Relaxed surfaces of In9Se8 (P-6m2)

Miller indices refer to the conventional cell with roughly a = 8.1 Å, c = 9.4 Å. A slab's termination, or an adsorbate's site, needn't be the most stable one. Unless it was free, the lattice is the bulk crystal's, which may come from another functional.

A (0001) slab (54 In and 48 Se atoms), relaxed in r2SCAN+rVV10:
102
Lattice="8.0843 0 0 0 14.0024 0 0 0 43.2934" pbc="T T F"
In 0 0.442 7.018
Se 1.881 13.159 8.948
Se 6.203 13.159 8.948
Se 0 2.642 9.213
Se 4.042 2.586 9.182
Se 2.063 6.199 9.321
Se 6.021 6.199 9.321
Se 0 9.524 9.438
Se 4.042 9.795 9.4
In 2.038 1.365 10.419
In 6.046 1.365 10.419
In 0 5.018 10.45
In 0 11.973 10.416
In 4.042 4.901 10.49
In 4.042 12.378 10.584
In 2.135 8.53 10.677
In 5.949 8.53 10.677
In 2.071 1.198 13.205
In 6.013 1.198 13.205
In 0 4.712 13.216
In 0 11.822 13.228
In 4.042 4.735 13.267
In 4.042 11.307 13.321
In 2.107 8.332 13.478
In 5.977 8.332 13.478
Se 0 2.371 14.452
Se 4.042 2.401 14.512
Se 1.985 5.856 14.545
Se 6.099 5.856 14.545
Se 2.049 12.921 14.522
Se 6.035 12.921 14.522
Se 0 9.528 14.59
Se 4.042 9.059 15.158
In 0 13.894 16.583
In 4.042 6.568 16.772
Se 4.042 2.007 18.93
Se 1.991 12.489 18.887
Se 6.094 12.489 18.887
Se 0 2.029 19.026
Se 0 8.944 18.958
Se 4.042 8.921 19.011
Se 2.002 5.465 19.061
Se 6.083 5.465 19.061
In 4.042 11.336 20.132
In 2.05 0.809 20.202
In 6.034 0.809 20.202
In 0 11.287 20.195
In 4.042 4.285 20.297
In 1.989 7.816 20.3
In 6.095 7.816 20.3
In 0 4.319 20.385
In 4.042 11.32 22.908
In 2.053 0.814 22.993
In 6.031 0.814 22.993
In 0 11.287 22.996
In 4.042 4.286 23.098
In 1.992 7.81 23.092
In 6.092 7.81 23.092
In 0 4.334 23.162
Se 2.041 12.467 24.232
Se 6.044 12.467 24.232
Se 0 1.92 24.282
Se 4.042 1.942 24.335
Se 4.042 9.031 24.268
Se 2.052 5.488 24.406
Se 6.033 5.488 24.406
Se 0 9.008 24.363
In 0 13.569 26.521
In 4.042 6.893 26.711
Se 0 2.057 28.135
Se 4.042 2.527 28.704
Se 2.057 12.858 28.748
Se 6.027 12.858 28.748
Se 1.993 5.92 28.771
Se 6.091 5.92 28.771
Se 0 9.402 28.782
Se 4.042 9.372 28.842
In 1.935 1.331 29.816
In 6.149 1.331 29.816
In 0 4.306 29.973
In 0 11.736 30.027
In 4.042 4.821 30.066
In 1.971 8.199 30.088
In 6.114 8.199 30.088
In 4.042 11.713 30.077
In 1.907 1.528 32.617
In 6.177 1.528 32.617
In 0 5.377 32.709
In 0 11.903 32.803
In 4.042 12.019 32.844
In 4.042 4.972 32.877
In 2.004 8.366 32.875
In 6.081 8.366 32.875
Se 4.042 2.523 33.855
Se 0 2.793 33.893
Se 1.979 13.2 33.972
Se 6.106 13.2 33.972
Se 0 9.587 34.111
Se 4.042 9.643 34.08
Se 2.161 6.158 34.345
Se 5.923 6.158 34.345
In 4.042 7.444 36.275

A (10-10) slab (18 In and 16 Se atoms), relaxed in r2SCAN+rVV10 with the first 13 atoms held:
34
Lattice="8.0843 0 0 0 9.6511 0 0 0 28.3424" pbc="T T F"
In 4.042 0 11.814
Se 2.038 2.143 12.971
Se 6.047 2.143 12.971
Se 2.038 7.508 12.971
Se 6.047 7.508 12.971
In 0 3.431 14.147
In 0 6.22 14.147
In 4.042 3.43 14.171
In 4.042 6.221 14.171
Se 0 2.143 16.5
Se 4.042 2.13 16.481
Se 0 7.508 16.5
Se 4.042 7.521 16.481
In 0 4.824 7.439
Se 0 2.55 9.318
Se 0 7.101 9.313
Se 4.042 1.971 9.606
Se 4.042 7.68 9.605
In 2.111 3.431 10.585
In 5.974 3.431 10.585
In 2.109 6.222 10.584
In 5.975 6.222 10.584
In 2.025 3.437 17.606
In 6.06 3.437 17.606
In 2.034 6.227 17.624
In 6.051 6.227 17.624
In 0 0.002 18.97
Se 1.769 2.425 20.061
Se 6.315 2.425 20.061
Se 1.781 7.251 20.061
Se 6.303 7.251 20.061
In 4.042 3.486 20.507
In 4.042 6.256 20.736
In 0 4.863 21.319

A (20-21) slab (36 In and 32 Se atoms), relaxed in r2SCAN+rVV10 with the first 21 atoms held:
68
Lattice="8.0843 0 0 4.0422 20.5328 0 0 0 27.5142" pbc="T T F"
In 4.042 15.758 12.738
In 4.042 9.106 12.834
In 8.084 9.115 12.811
In 6.084 19.385 12.8
In 10.085 19.385 12.8
Se 4.042 3.092 13.109
Se 8.084 3.073 13.123
Se 6.047 13.349 13.096
Se 10.122 13.349 13.096
In 2.042 1.476 13.752
In 6.043 1.476 13.752
In 4.042 11.73 13.785
In 8.084 11.737 13.763
Se 4.042 7.096 14.562
Se 8.084 7.102 14.584
Se 6.047 17.378 14.557
Se 10.122 17.378 14.557
In 8.084 4.298 16.029
In 2.042 7.925 16.091
In 6.043 7.925 16.091
In 8.084 18.188 16.102
In 8.104 12.659 6.976
In 5.034 2.351 7.083
Se 6.1 20.125 7.897
Se 8.079 9.875 7.987
Se 10.081 20.303 7.958
Se 4.034 9.059 8.157
In 0.084 0.23 9.371
In 3.963 0.022 9.544
Se 5.944 4.132 9.504
In 5.97 10.249 9.492
In 2.104 10.259 9.49
Se 8.08 14.131 9.506
Se 2.137 4.303 9.616
In 4.029 6.497 9.668
Se 4.043 14.599 9.919
In 8.123 2.903 10.378
In 5.955 12.904 10.416
In 10.21 12.912 10.415
In 3.965 2.654 10.491
Se 4.04 18.744 11.249
Se 2.015 8.294 11.346
Se 6.067 8.277 11.346
Se 8.089 18.546 11.308
In 4.021 18.171 16.1
Se 2.01 1.858 16.4
Se 6.054 1.882 16.394
Se 8.082 12.142 16.393
Se 4.04 12.193 16.401
In 6.021 10.542 16.996
In 10.144 10.543 16.998
In 4.059 0.277 17.103
In 8.051 0.259 17.053
Se 3.834 16.312 17.948
Se 1.843 6.118 17.973
Se 6.232 6.118 17.976
Se 8.312 16.33 17.957
In 6.068 17.141 18.816
In 4.037 7.043 19.097
Se 6.227 10.31 19.576
Se 9.926 10.322 19.578
Se 4.256 0.399 19.706
Se 7.862 0.403 19.66
In 8.076 12.534 19.706
In 6.056 19.749 19.771
In 10.117 18.144 19.926
In 8.077 7.716 19.96
In 4.033 9.361 20.924
